Relaxed structures: In0.0625Al0.875Ga0.0625P/GaAs0.4375P0.5625 on GaP(001)

Each layer is strained to the substrate's lattice, and an alloy is one quasirandom cell.

A superlattice of the two layers (Al21As9Ga26InP39), relaxed in r2SCAN:
96
Lattice="7.6863 0 0 0 7.6863 0 0 0 33.448" pbc="T T T"
Al 3.851 3.846 0.639
Al 7.678 3.882 0.709
Al 0.002 7.645 0.704
Al 3.841 7.683 0.662
P 1.95 3.845 2.032
P 5.735 3.849 2.048
P 1.934 7.679 2.067
P 5.753 7.68 2.065
Al 1.943 1.935 3.424
Al 5.744 1.934 3.427
Ga 1.952 5.745 3.434
Al 5.737 5.753 3.437
P 0.002 2.019 4.748
P 3.843 1.919 4.844
P 0.001 5.67 4.751
P 3.846 5.765 4.859
In 0.001 0.001 6.232
Al 3.841 0.003 6.24
Al 0.003 3.843 6.223
Al 3.843 3.839 6.234
P 1.92 3.842 7.619
P 5.768 3.844 7.617
P 2.019 0.001 7.713
P 5.667 0.001 7.712
Al 1.938 1.942 9.036
Al 5.748 1.943 9.037
Al 1.938 5.745 9.035
Al 5.749 5.745 9.036
P 0.002 1.924 10.394
P 3.841 1.942 10.433
P 3.842 5.746 10.431
P 0.001 5.763 10.394
Al 0 0.001 11.777
Al 3.843 0 11.789
Al 0.004 3.844 11.777
Al 3.839 3.845 11.819
P 1.917 0.004 13.163
P 5.769 0.003 13.164
P 1.909 3.841 13.177
P 5.777 3.841 13.161
Al 5.768 1.929 14.542
Ga 1.911 5.768 14.544
Al 5.773 5.758 14.53
Al 1.917 1.919 14.552
P 3.847 1.931 15.914
P 7.682 1.929 15.923
P 3.848 5.755 15.893
P 7.68 5.759 15.921
Ga 7.648 0 17.276
Ga 0.005 3.844 17.31
Ga 3.838 3.855 17.294
Ga 3.877 7.674 17.253
P 1.929 3.851 18.688
P 5.758 3.852 18.661
As 1.929 7.678 18.687
P 5.754 7.677 18.661
Ga 5.727 1.923 20.01
Ga 5.761 5.763 20.045
Ga 1.963 1.964 20.085
Ga 1.922 5.722 20.117
P 3.867 5.758 21.45
P 3.871 1.928 21.451
As 7.662 1.926 21.47
P 7.66 5.757 21.451
Ga 3.895 3.845 22.822
Ga 3.888 7.684 22.815
Ga 7.633 3.896 22.877
Ga 7.64 7.631 22.87
As 1.937 3.86 24.261
P 5.746 3.86 24.26
As 1.938 7.669 24.262
P 5.747 7.67 24.262
Ga 5.761 1.929 25.606
Ga 1.923 1.922 25.698
Ga 1.976 5.764 25.748
Ga 5.715 5.756 25.656
As 3.87 1.931 27.118
As 7.658 1.933 27.114
P 3.873 5.754 27.118
As 7.662 5.754 27.113
Ga 3.898 7.636 28.512
Ga 7.675 3.846 28.602
Ga 3.859 3.892 28.556
Ga 7.629 7.685 28.556
P 1.938 3.861 29.938
As 1.934 7.672 29.928
P 5.752 3.858 29.961
P 5.75 7.67 29.954
Ga 5.718 1.919 31.301
Ga 1.972 1.962 31.32
Ga 5.766 5.765 31.35
Ga 1.92 5.728 31.372
P 3.849 1.92 32.728
As 7.684 1.925 32.728
P 3.848 5.766 32.729
P 7.68 5.759 32.742
